Relaxed structures from a DFT study of the Σ73 (981)[-111] symmetric tilt grain boundary in fcc Cu

They can include metastable forms and reference structures, such as a clean host or a free molecule. Learned potentials proposed many of the starting structures, and made any amorphous part.

One form of the boundary (Cu156), relaxed in r2SCAN:
156
Lattice="6.1932 0 0 -2.0644 12.4721 0 0 0 23.4019" pbc="T T T"
Cu -0.893 8.435 0.032
Cu 3.202 9.869 0.1
Cu 1.07 11.319 0.141
Cu 0.997 0.278 0.179
Cu 5.053 1.701 0.207
Cu 2.913 3.116 0.271
Cu 0.812 4.592 0.329
Cu 4.995 6.064 0.592
Cu 3.19 7.638 1.306
Cu 1.143 9.114 1.345
Cu -0.981 10.533 1.431
Cu 3.012 0.921 1.492
Cu 0.864 2.363 1.516
Cu 3.085 11.96 1.462
Cu 4.922 3.787 1.559
Cu 2.826 5.231 1.693
Cu 0.859 6.749 1.85
Cu -0.907 8.35 2.696
Cu 3.165 9.756 2.724
Cu 1.039 11.203 2.749
Cu 0.971 0.168 2.775
Cu 5.026 1.595 2.791
Cu 2.874 3.017 2.818
Cu 0.731 4.479 2.843
Cu 4.82 5.964 2.933
Cu 3.182 7.602 4.044
Cu 1.13 9.068 4.044
Cu 2.994 0.851 4.076
Cu 0.842 2.297 4.08
Cu 4.882 3.735 4.088
Cu 2.745 5.186 4.106
Cu 0.702 6.689 4.13
Cu -1.007 10.471 4.063
Cu 3.062 11.888 4.07
Cu 0.715 4.463 5.339
Cu 4.784 5.958 5.3
Cu 0.965 0.148 5.372
Cu 5.02 1.577 5.363
Cu 2.866 3.002 5.351
Cu -0.906 8.345 5.408
Cu 3.156 9.738 5.398
Cu 1.031 11.181 5.385
Cu 0.781 6.711 6.414
Cu 2.785 5.203 6.524
Cu 0.853 2.328 6.64
Cu 4.902 3.757 6.61
Cu 3.003 0.885 6.658
Cu -0.994 10.5 6.707
Cu 3.074 11.923 6.68
Cu 3.181 7.614 6.797
Cu 1.135 9.085 6.778
Cu 4.923 6.009 7.652
Cu 0.778 4.539 7.845
Cu 5.042 1.653 7.943
Cu 2.897 3.069 7.892
Cu 0.987 0.229 7.967
Cu 3.188 9.819 8.041
Cu 1.058 11.269 8.004
Cu -0.903 8.389 8.099
Cu 1.001 6.865 8.693
Cu 2.909 5.319 8.918
Cu 3.03 1.002 9.248
Cu 0.886 2.445 9.213
Cu 4.964 3.871 9.153
Cu -0.958 10.616 9.315
Cu 3.104 12.044 9.283
Cu 1.168 9.199 9.406
Cu 3.229 7.717 9.47
Cu 5.124 6.194 9.976
Cu 2.944 3.214 10.449
Cu 0.871 4.696 10.38
Cu 5.074 1.798 10.533
Cu 1.014 0.372 10.563
Cu 3.228 9.969 10.64
Cu 1.089 11.414 10.601
Cu -0.859 8.539 10.707
Cu 1.169 7.083 11.016
Cu 3.058 5.525 11.263
Cu 5.022 4.037 11.733
Cu 3.059 1.153 11.842
Cu 0.927 2.603 11.801
Cu -0.925 10.771 11.908
Cu 3.132 12.194 11.88
Cu 3.317 7.88 12.03
Cu 1.215 9.356 11.972
Cu -0.866 6.408 12.293
Cu 2.986 3.358 13.046
Cu 0.939 4.834 13.007
Cu 5.11 1.939 13.132
Cu 1.044 0.512 13.163
Cu 3.265 10.109 13.217
Cu 1.116 11.551 13.193
Cu -0.794 8.685 13.26
Cu 1.303 7.241 13.394
Cu 3.27 5.723 13.551
Cu 3.09 1.269 14.45
Cu 0.964 2.716 14.425
Cu 5.036 4.123 14.397
Cu 3.398 7.994 14.544
Cu 1.255 9.456 14.519
Cu -0.897 10.878 14.492
Cu 3.158 12.304 14.476
Cu -0.692 6.508 14.634
Cu 2.998 3.404 15.744
Cu 0.947 4.87 15.745
Cu 1.067 0.584 15.771
Cu 5.136 2.001 15.764
Cu 3.426 5.783 15.831
Cu 1.384 7.286 15.807
Cu -0.754 8.737 15.789
Cu 3.287 10.175 15.781
Cu 1.134 11.621 15.777
Cu -0.656 6.514 17.001
Cu 3.413 8.009 17.04
Cu 3.098 1.291 17.086
Cu 0.973 2.734 17.099
Cu 5.035 4.127 17.109
Cu 1.263 9.47 17.052
Cu -0.891 10.895 17.064
Cu 3.164 12.324 17.073
Cu 3.348 5.761 18.115
Cu 1.344 7.269 18.225
Cu -0.773 8.716 18.311
Cu 3.276 10.144 18.341
Cu 1.055 0.549 18.381
Cu 5.122 1.972 18.408
Cu 1.125 11.587 18.359
Cu 2.994 3.387 18.479
Cu 0.948 4.858 18.498
Cu -0.794 6.463 19.353
Cu 3.351 7.933 19.546
Cu 1.232 9.403 19.592
Cu -0.913 10.819 19.643
Cu 3.071 1.203 19.705
Cu 0.941 2.654 19.742
Cu 3.142 12.243 19.668
Cu 5.032 4.083 19.8
Cu 3.128 5.607 20.394
Cu 1.22 7.153 20.619
Cu -0.835 8.601 20.854
Cu 3.242 10.027 20.914
Cu 1.099 11.47 20.949
Cu 1.025 0.428 20.984
Cu 5.087 1.856 21.016
Cu 2.961 3.274 21.107
Cu 0.9 4.755 21.171
Cu -0.995 6.278 21.676
Cu 3.258 7.776 22.081
Cu 1.185 9.259 22.15
Cu -0.945 10.674 22.233
Cu 3.04 1.058 22.302
Cu 0.901 2.503 22.341
Cu 3.115 12.1 22.264
Cu 4.988 3.933 22.408
Cu 2.96 5.389 22.717
Cu 1.071 6.947 22.964

One form of the boundary (Cu158), relaxed in r2SCAN:
158
Lattice="6.1932 0 0 -2.0644 12.4721 0 0 0 23.776" pbc="T T T"
Cu 3.231 9.928 0.02
Cu 1.089 11.327 0.131
Cu 1.003 0.264 0.207
Cu 5.048 1.698 0.271
Cu 2.929 3.127 0.346
Cu 0.868 4.572 0.516
Cu 5.088 6.078 0.68
Cu 3.172 7.615 0.869
Cu 1.185 9.088 1.319
Cu -0.94 10.507 1.411
Cu 3.016 0.886 1.548
Cu 3.097 11.946 1.48
Cu 0.883 2.304 1.61
Cu 4.968 3.751 1.662
Cu 2.925 5.227 1.796
Cu 0.931 6.716 1.924
Cu -0.886 8.289 2.625
Cu 3.222 9.752 2.673
Cu 0.981 0.084 2.838
Cu 1.061 11.143 2.781
Cu 5.038 1.525 2.876
Cu 2.912 2.965 2.91
Cu 0.812 4.41 2.973
Cu 4.951 5.877 3.052
Cu 2.977 7.389 3.161
Cu 1.211 8.999 4.076
Cu -0.965 10.365 4.104
Cu 3.073 11.802 4.134
Cu 3.002 0.762 4.163
Cu 0.874 2.195 4.181
Cu 4.942 3.64 4.197
Cu 2.841 5.116 4.227
Cu 0.745 6.619 4.261
Cu 4.882 5.846 5.442
Cu 2.833 7.348 5.428
Cu 0.968 0.019 5.47
Cu 5.033 1.467 5.465
Cu 2.902 2.917 5.461
Cu 0.784 4.371 5.452
Cu -0.874 8.266 5.504
Cu 3.226 9.718 5.502
Cu 1.045 11.081 5.48
Cu 0.777 6.623 6.612
Cu 0.875 2.21 6.744
Cu 4.946 3.655 6.719
Cu 2.855 5.131 6.669
Cu 3.004 0.78 6.773
Cu 3.078 11.828 6.816
Cu 1.205 9.003 6.907
Cu -0.958 10.387 6.86
Cu 3.038 7.429 7.694
Cu 4.984 5.908 7.83
Cu 0.825 4.437 7.93
Cu 2.916 2.994 8.013
Cu 0.987 0.12 8.103
Cu 5.04 1.559 8.057
Cu 1.069 11.177 8.167
Cu -0.883 8.317 8.347
Cu 3.224 9.783 8.282
Cu 0.978 6.769 8.945
Cu 2.949 5.272 9.091
Cu 0.886 2.344 9.319
Cu 4.976 3.794 9.257
Cu 3.021 0.93 9.389
Cu -0.935 10.554 9.533
Cu 3.104 11.992 9.461
Cu 1.186 9.133 9.63
Cu 3.195 7.673 10.005
Cu 5.117 6.139 10.198
Cu 0.882 4.624 10.376
Cu 2.934 3.176 10.581
Cu 1.009 0.315 10.734
Cu 5.052 1.748 10.665
Cu 1.095 11.379 10.811
Cu 3.235 9.976 10.913
Cu -0.865 8.514 10.997
Cu 1.107 7.022 11.296
Cu 3.046 5.508 11.47
Cu 4.999 4.009 11.822
Cu 0.897 2.545 11.908
Cu 3.04 1.145 12.019
Cu 3.125 12.208 12.095
Cu 1.199 9.345 12.234
Cu -0.919 10.774 12.159
Cu 3.261 7.9 12.404
Cu -0.959 6.394 12.568
Cu 0.957 4.857 12.757
Cu 2.943 3.384 13.207
Cu 5.069 1.965 13.299
Cu 1.032 0.526 13.368
Cu 1.113 11.586 13.436
Cu 3.246 10.168 13.498
Cu -0.839 8.721 13.55
Cu 1.204 7.245 13.684
Cu 3.198 5.756 13.812
Cu 5.015 4.183 14.513
Cu 0.907 2.72 14.561
Cu 3.067 1.329 14.669
Cu 3.148 12.388 14.726
Cu 1.217 9.507 14.798
Cu -0.909 10.947 14.764
Cu -0.823 6.596 14.94
Cu 3.317 8.062 14.861
Cu 1.151 5.083 15.049
Cu 1.056 0.67 16.022
Cu 5.094 2.108 15.992
Cu 2.918 3.473 15.964
Cu 3.384 5.853 16.149
Cu 1.288 7.357 16.115
Cu -0.813 8.833 16.085
Cu 3.255 10.277 16.069
Cu 1.127 11.71 16.051
Cu 1.296 5.124 17.316
Cu -0.754 6.626 17.33
Cu 3.345 8.102 17.34
Cu 1.227 9.555 17.349
Cu 3.083 1.391 17.368
Cu 0.903 2.754 17.39
Cu 5.003 4.206 17.392
Cu -0.904 11.005 17.353
Cu 3.161 12.453 17.358
Cu 3.351 5.85 18.5
Cu 1.274 7.342 18.557
Cu -0.817 8.817 18.607
Cu 3.253 10.262 18.632
Cu 1.051 0.645 18.704
Cu 5.086 2.085 18.748
Cu 1.125 11.692 18.661
Cu 2.924 3.469 18.795
Cu 1.09 5.043 19.582
Cu -0.855 6.564 19.718
Cu 3.303 8.035 19.818
Cu 1.213 9.478 19.901
Cu -0.911 10.914 19.945
Cu 3.142 12.352 19.991
Cu 3.059 1.295 20.055
Cu 0.904 2.689 20.17
Cu 5.012 4.155 20.234
Cu 3.151 5.703 20.833
Cu 1.179 7.2 20.979
Cu -0.847 8.678 21.145
Cu 3.243 10.128 21.207
Cu 1.025 0.48 21.349
Cu 1.108 11.542 21.277
Cu 5.063 1.918 21.421
Cu 2.943 3.339 21.518
Cu 0.933 4.799 21.893
Cu -0.989 6.334 22.086
Cu 3.247 7.849 22.264
Cu 1.195 9.296 22.469
Cu -0.923 10.724 22.553
Cu 3.12 12.157 22.622
Cu 3.034 1.093 22.699
Cu 0.894 2.496 22.801
Cu 4.994 3.958 22.885
Cu 3.022 5.45 23.184
Cu 1.083 6.964 23.358
Cu -0.87 8.463 23.71

One form of the boundary (Cu158), relaxed in r2SCAN:
158
Lattice="6.1932 0 0 -2.0644 12.4721 0 0 0 23.7758" pbc="T T T"
Cu 0.001 11.945 0.022
Cu -0.081 0.885 0.09
Cu 3.98 2.303 0.151
Cu 1.872 3.75 0.204
Cu -0.172 5.226 0.337
Cu 4.027 6.715 0.465
Cu 2.211 8.289 1.168
Cu 0.126 9.751 1.215
Cu 4.158 11.142 1.323
Cu 4.077 0.084 1.38
Cu 1.941 1.524 1.418
Cu -0.185 2.964 1.452
Cu 3.908 4.41 1.515
Cu 1.855 5.876 1.593
Cu -0.12 7.388 1.701
Cu 4.308 8.999 2.619
Cu 2.132 10.364 2.647
Cu -0.094 0.762 2.705
Cu 3.971 2.195 2.723
Cu 1.845 3.639 2.738
Cu -0.024 11.801 2.676
Cu -0.255 5.115 2.769
Cu 3.842 6.619 2.802
Cu 4.065 0.019 4.012
Cu 1.937 1.467 4.006
Cu -0.194 2.917 4.002
Cu 3.881 4.37 3.993
Cu 1.786 5.846 3.983
Cu -0.263 7.348 3.969
Cu 2.223 8.266 4.047
Cu 0.129 9.718 4.045
Cu 4.142 11.081 4.022
Cu -0.241 5.131 5.21
Cu 3.875 6.622 5.153
Cu -0.092 0.78 5.315
Cu 3.972 2.21 5.286
Cu 1.85 3.655 5.261
Cu 2.139 10.387 5.403
Cu -0.018 11.828 5.358
Cu 4.302 9.003 5.45
Cu -0.057 7.429 6.234
Cu 1.888 5.908 6.371
Cu 3.923 4.438 6.471
Cu 4.084 0.12 6.645
Cu 1.944 1.559 6.599
Cu -0.18 2.994 6.555
Cu 4.166 11.178 6.709
Cu 0.128 9.783 6.824
Cu 2.214 8.318 6.889
Cu 4.075 6.77 7.486
Cu -0.147 5.273 7.632
Cu 1.88 3.795 7.799
Cu -0.076 0.93 7.931
Cu 3.983 2.345 7.86
Cu 0.007 11.993 8.003
Cu 2.162 10.555 8.076
Cu 4.282 9.134 8.172
Cu 0.099 7.674 8.546
Cu 2.021 6.14 8.739
Cu 3.979 4.625 8.917
Cu -0.163 3.177 9.123
Cu 1.955 1.749 9.207
Cu 4.106 0.316 9.276
Cu 4.191 11.38 9.353
Cu 2.232 8.515 9.539
Cu 0.138 9.977 9.455
Cu 4.204 7.023 9.837
Cu -0.05 5.509 10.011
Cu 3.994 2.546 10.45
Cu 1.902 4.01 10.364
Cu -0.057 1.146 10.561
Cu 0.029 12.209 10.637
Cu 2.177 10.775 10.701
Cu 4.296 9.346 10.776
Cu 0.164 7.901 10.945
Cu 2.138 6.395 11.109
Cu 4.054 4.858 11.298
Cu -0.153 3.385 11.749
Cu 1.972 1.966 11.841
Cu 4.128 0.527 11.91
Cu 0.149 10.169 12.039
Cu 4.209 11.587 11.978
Cu 2.257 8.722 12.092
Cu 4.301 7.246 12.225
Cu 0.102 5.758 12.353
Cu 4.003 2.721 13.103
Cu 1.918 4.184 13.056
Cu -0.029 1.33 13.211
Cu 4.314 9.508 13.34
Cu 2.188 10.948 13.305
Cu 0.052 12.389 13.268
Cu 0.22 8.062 13.403
Cu 2.274 6.596 13.481
Cu 4.249 5.084 13.589
Cu 1.997 2.108 14.535
Cu -0.179 3.474 14.507
Cu 4.153 0.671 14.564
Cu 2.284 8.833 14.626
Cu 0.158 10.277 14.611
Cu 4.223 11.711 14.593
Cu 0.287 5.853 14.69
Cu 4.384 7.357 14.656
Cu -0.014 1.391 15.91
Cu 3.999 2.754 15.933
Cu 1.906 4.206 15.935
Cu 4.392 5.124 15.856
Cu 2.343 6.626 15.871
Cu 0.248 8.102 15.881
Cu 4.323 9.555 15.89
Cu 2.192 11.005 15.894
Cu 0.064 12.453 15.9
Cu 0.254 5.85 17.041
Cu 4.37 7.341 17.098
Cu 2.279 8.817 17.149
Cu 4.147 0.644 17.246
Cu 0.157 10.262 17.174
Cu 4.221 11.692 17.203
Cu 1.989 2.085 17.291
Cu -0.173 3.469 17.338
Cu 4.186 5.043 18.122
Cu 2.24 6.564 18.259
Cu 0.206 8.034 18.359
Cu 4.309 9.478 18.443
Cu 2.185 10.913 18.487
Cu 0.045 12.352 18.533
Cu -0.037 1.294 18.597
Cu 4.001 2.689 18.712
Cu 1.915 4.155 18.777
Cu 0.054 5.702 19.374
Cu 4.275 7.199 19.52
Cu 2.249 8.677 19.686
Cu 0.146 10.127 19.748
Cu 4.205 11.542 19.819
Cu 4.122 0.479 19.891
Cu 1.967 1.917 19.964
Cu -0.154 3.338 20.06
Cu 4.03 4.799 20.434
Cu 2.107 6.333 20.627
Cu 0.15 7.848 20.805
Cu 4.291 9.295 21.011
Cu 2.174 10.723 21.095
Cu -0.062 1.092 21.241
Cu 0.023 12.156 21.164
Cu 3.991 2.495 21.343
Cu 1.897 3.957 21.427
Cu -0.075 5.449 21.725
Cu 4.179 6.963 21.899
Cu 2.227 8.462 22.252
Cu 0.135 9.927 22.338
Cu 4.185 11.326 22.449
Cu 4.1 0.263 22.525
Cu 1.952 1.697 22.589
Cu -0.167 3.126 22.664
Cu 3.964 4.571 22.833
Cu 1.991 6.077 22.997
Cu 0.075 7.614 23.186
Cu 4.282 9.087 23.637
Cu 2.157 10.506 23.729

One form of the boundary (Cu160), relaxed in r2SCAN:
160
Lattice="6.1932 0 0 -2.0644 12.4721 0 0 0 24.0949" pbc="T T T"
Cu 4.014 7.811 0.078
Cu 1.906 9.247 0.144
Cu -0.145 10.708 0.26
Cu 4.046 12.199 0.35
Cu 4.136 1.228 0.474
Cu 2.251 2.767 1.055
Cu 0.131 4.216 1.136
Cu 4.141 5.59 1.274
Cu 1.987 7.004 1.351
Cu -0.136 8.444 1.405
Cu 3.965 9.889 1.467
Cu 1.916 11.355 1.519
Cu 1.953 0.36 1.61
Cu -0.006 1.868 1.717
Cu 4.338 3.44 2.535
Cu 2.131 4.799 2.587
Cu -0.044 6.232 2.639
Cu 4.019 7.659 2.687
Cu 1.913 9.104 2.71
Cu -0.172 10.562 2.742
Cu 3.941 1.066 2.813
Cu 3.954 12.044 2.77
Cu 1.865 0.294 3.988
Cu -0.192 1.788 3.988
Cu 2.285 2.716 3.988
Cu 0.147 4.153 3.988
Cu 4.126 5.487 3.988
Cu 1.981 6.904 3.988
Cu -0.132 8.36 3.988
Cu 3.96 9.819 3.988
Cu 1.878 11.285 3.988
Cu 3.941 1.066 5.162
Cu -0.172 10.562 5.234
Cu 3.954 12.044 5.206
Cu -0.044 6.232 5.336
Cu 4.019 7.659 5.288
Cu 1.913 9.104 5.266
Cu 4.338 3.44 5.441
Cu 2.131 4.799 5.388
Cu -0.006 1.868 6.259
Cu 1.953 0.36 6.365
Cu 3.965 9.889 6.509
Cu 1.916 11.355 6.457
Cu 1.987 7.004 6.625
Cu -0.136 8.444 6.571
Cu 4.141 5.59 6.702
Cu 0.131 4.216 6.839
Cu 2.251 2.767 6.92
Cu 4.136 1.228 7.502
Cu 4.046 12.199 7.626
Cu -0.145 10.708 7.715
Cu 1.906 9.247 7.832
Cu 4.014 7.811 7.898
Cu -0.031 6.413 7.999
Cu 2.142 4.993 8.095
Cu 4.29 3.584 8.214
Cu 0.133 2.144 8.582
Cu 2.077 0.63 8.73
Cu 1.974 11.569 8.895
Cu 3.969 10.081 9.007
Cu -0.147 8.645 9.17
Cu 1.987 7.223 9.268
Cu 4.153 5.814 9.368
Cu 0.122 4.435 9.505
Cu 2.239 2.994 9.605
Cu 4.237 1.513 9.876
Cu 0 0 10.012
Cu -0.108 10.959 10.147
Cu 1.89 9.478 10.418
Cu 4.007 8.037 10.518
Cu -0.024 6.658 10.655
Cu 2.141 5.249 10.755
Cu 4.276 3.827 10.854
Cu 0.16 2.392 11.016
Cu 2.155 0.904 11.128
Cu 2.052 11.842 11.293
Cu 3.995 10.328 11.441
Cu -0.161 8.888 11.809
Cu 1.987 7.479 11.928
Cu 4.16 6.059 12.024
Cu 0.114 4.661 12.125
Cu 2.223 3.225 12.191
Cu 4.274 1.765 12.308
Cu 0.083 0.273 12.397
Cu -0.007 11.244 12.521
Cu 1.877 9.705 13.103
Cu 3.997 8.256 13.184
Cu -0.013 6.882 13.321
Cu 2.142 5.468 13.398
Cu 0.164 2.583 13.514
Cu 4.265 4.029 13.452
Cu 2.213 1.117 13.567
Cu 2.176 12.112 13.658
Cu 4.135 10.604 13.764
Cu 1.997 7.673 14.635
Cu -0.21 9.032 14.582
Cu 0.11 4.813 14.735
Cu 4.173 6.24 14.687
Cu 0.175 0.429 14.817
Cu 4.301 1.91 14.789
Cu 2.216 3.368 14.757
Cu 0.188 11.406 14.861
Cu 2.25 1.187 16.035
Cu 0.169 2.653 16.035
Cu 4.26 4.112 16.035
Cu 2.148 5.568 16.035
Cu 0.003 6.985 16.035
Cu 3.982 8.319 16.035
Cu 1.844 9.756 16.035
Cu 4.32 10.684 16.035
Cu 2.264 12.178 16.035
Cu 0.188 11.406 17.21
Cu 0.175 0.429 17.253
Cu 4.301 1.91 17.281
Cu 2.216 3.368 17.313
Cu 0.11 4.813 17.336
Cu 4.173 6.24 17.384
Cu 1.997 7.673 17.436
Cu -0.21 9.032 17.488
Cu 4.135 10.604 18.306
Cu 2.176 12.112 18.413
Cu 2.213 1.117 18.504
Cu 0.164 2.583 18.556
Cu 4.265 4.029 18.619
Cu 2.142 5.468 18.672
Cu -0.013 6.882 18.749
Cu 3.997 8.256 18.887
Cu 1.877 9.705 18.968
Cu -0.007 11.244 19.549
Cu 0.083 0.273 19.674
Cu 4.274 1.765 19.763
Cu 2.223 3.225 19.879
Cu 0.114 4.661 19.945
Cu 4.16 6.059 20.047
Cu 1.987 7.479 20.143
Cu -0.161 8.888 20.262
Cu 3.995 10.328 20.63
Cu 2.052 11.842 20.778
Cu 2.155 0.904 20.943
Cu 0.16 2.392 21.054
Cu 4.276 3.827 21.217
Cu 2.141 5.249 21.315
Cu -0.024 6.658 21.416
Cu 4.007 8.037 21.553
Cu 1.89 9.478 21.653
Cu -0.108 10.959 21.923
Cu 0 0 22.059
Cu 4.237 1.513 22.195
Cu 2.239 2.994 22.465
Cu 0.122 4.435 22.565
Cu 4.153 5.814 22.702
Cu 1.987 7.223 22.803
Cu -0.147 8.645 22.901
Cu 3.969 10.081 23.064
Cu 1.974 11.569 23.175
Cu 2.077 0.63 23.34
Cu 0.133 2.144 23.488
Cu 4.29 3.584 23.856
Cu 2.142 4.993 23.975
Cu -0.031 6.413 24.071

The cleaved cell (Cu156), relaxed in r2SCAN:
156
Lattice="6.1932 0 0 -2.0644 12.4721 0 0 0 36.4019" pbc="T T F"
Cu 5.197 5.072 6.911
Cu 1.037 3.642 7.022
Cu 3.096 2.209 7.153
Cu 5.16 0.739 7.288
Cu -1.032 11.757 7.43
Cu 1.033 10.31 7.571
Cu 3.098 8.856 7.71
Cu -1.029 7.387 7.823
Cu 1.043 5.958 7.936
Cu 3.097 4.508 8.071
Cu 5.157 3.022 8.217
Cu 1.033 1.574 8.35
Cu 3.096 0.129 8.486
Cu 3.097 11.145 8.628
Cu -1.032 9.686 8.765
Cu 1.031 8.242 8.914
Cu 3.092 6.794 9.055
Cu 5.154 5.356 9.286
Cu 1.037 3.898 9.437
Cu 3.095 2.44 9.582
Cu 5.159 0.985 9.724
Cu -1.034 12.004 9.865
Cu 1.03 10.556 10.007
Cu 3.098 9.105 10.149
Cu -1.025 7.667 10.297
Cu 1.051 6.217 10.441
Cu 3.105 4.76 10.597
Cu 5.165 3.299 10.746
Cu 1.03 1.843 10.888
Cu 3.093 0.389 11.032
Cu 3.093 11.407 11.174
Cu -1.032 9.959 11.319
Cu 1.038 8.51 11.467
Cu 3.109 7.059 11.613
Cu 5.176 5.61 11.771
Cu 1.041 4.158 11.923
Cu 3.098 2.701 12.072
Cu 5.158 1.245 12.219
Cu -1.036 12.265 12.363
Cu 1.03 10.815 12.51
Cu 3.098 9.362 12.654
Cu -1.025 7.915 12.806
Cu 1.044 6.465 12.954
Cu 3.106 5.012 13.103
Cu 5.165 3.556 13.251
Cu 1.031 2.103 13.395
Cu 3.093 0.65 13.542
Cu 3.094 11.669 13.688
Cu -1.033 10.218 13.835
Cu 1.035 8.769 13.984
Cu 3.104 7.318 14.132
Cu 5.169 5.866 14.281
Cu 1.037 4.413 14.431
Cu 3.098 2.959 14.579
Cu 5.159 1.505 14.728
Cu 1.029 0.054 14.874
Cu 1.03 11.075 15.023
Cu 3.097 9.623 15.17
Cu -1.028 8.172 15.32
Cu 1.038 6.721 15.468
Cu 3.101 5.269 15.615
Cu 5.163 3.815 15.761
Cu 1.031 2.362 15.907
Cu 3.094 0.909 16.054
Cu 3.094 11.929 16.202
Cu -1.033 10.479 16.351
Cu 1.034 9.028 16.5
Cu 3.1 7.576 16.647
Cu 5.164 6.124 16.795
Cu 1.034 4.671 16.943
Cu 3.096 3.218 17.091
Cu 5.159 1.765 17.24
Cu 1.03 0.313 17.387
Cu 1.031 11.334 17.537
Cu 3.098 9.882 17.685
Cu -1.03 8.431 17.834
Cu 1.035 6.979 17.982
Cu 3.098 5.526 18.128
Cu 5.16 4.073 18.274
Cu 1.03 2.62 18.42
Cu 3.094 1.168 18.568
Cu 3.095 12.189 18.717
Cu -1.031 10.738 18.865
Cu 1.035 9.286 19.015
Cu 3.099 7.834 19.162
Cu -1.032 6.381 19.31
Cu 1.03 4.928 19.459
Cu 3.093 3.476 19.607
Cu 5.157 2.023 19.755
Cu 1.03 0.572 19.902
Cu 1.032 11.593 20.051
Cu 3.099 10.142 20.199
Cu -1.03 8.69 20.348
Cu 1.033 7.237 20.495
Cu 3.094 5.784 20.64
Cu 5.156 4.331 20.787
Cu 1.026 2.878 20.934
Cu 3.092 1.427 21.082
Cu 3.096 12.448 21.232
Cu -1.031 10.996 21.379
Cu 1.035 9.545 21.528
Cu 3.099 8.094 21.674
Cu -1.033 6.64 21.823
Cu 1.027 5.186 21.971
Cu 3.089 3.733 22.121
Cu 5.154 2.282 22.27
Cu 1.029 0.831 22.418
Cu 1.033 11.853 22.567
Cu 3.099 10.403 22.714
Cu -1.029 8.95 22.86
Cu 1.033 7.496 23.007
Cu 3.093 6.043 23.151
Cu 5.152 4.588 23.299
Cu 1.02 3.134 23.448
Cu 3.089 1.685 23.596
Cu 5.159 0.237 23.748
Cu -1.03 11.257 23.892
Cu 1.036 9.806 24.038
Cu 3.099 8.354 24.183
Cu -1.034 6.898 24.33
Cu 1.024 5.442 24.479
Cu 3.082 3.989 24.631
Cu 5.148 2.541 24.789
Cu 1.027 1.09 24.935
Cu 1.032 12.113 25.083
Cu 3.1 10.664 25.228
Cu -1.029 9.211 25.37
Cu 1.034 7.757 25.514
Cu 3.093 6.3 25.656
Cu 5.152 4.84 25.805
Cu 1.014 3.382 25.961
Cu 3.089 1.932 26.105
Cu 5.159 0.494 26.253
Cu -1.03 11.516 26.395
Cu 1.034 10.067 26.537
Cu 3.099 8.615 26.678
Cu -1.03 7.159 26.82
Cu 1.027 5.702 26.964
Cu 3.104 4.243 27.116
Cu 5.165 2.805 27.347
Cu 1.033 1.357 27.488
Cu 1.032 12.386 27.637
Cu 3.096 10.926 27.774
Cu -1.032 9.47 27.916
Cu 1.032 8.025 28.052
Cu 3.101 6.577 28.185
Cu 5.161 5.091 28.331
Cu 1.021 3.641 28.465
Cu 3.093 2.212 28.578
Cu 5.16 0.744 28.692
Cu -1.033 11.762 28.831
Cu 1.032 10.314 28.972
Cu 3.098 8.86 29.113
Cu -1.032 7.39 29.249
Cu 1.027 5.957 29.379
Cu 3.061 4.528 29.491
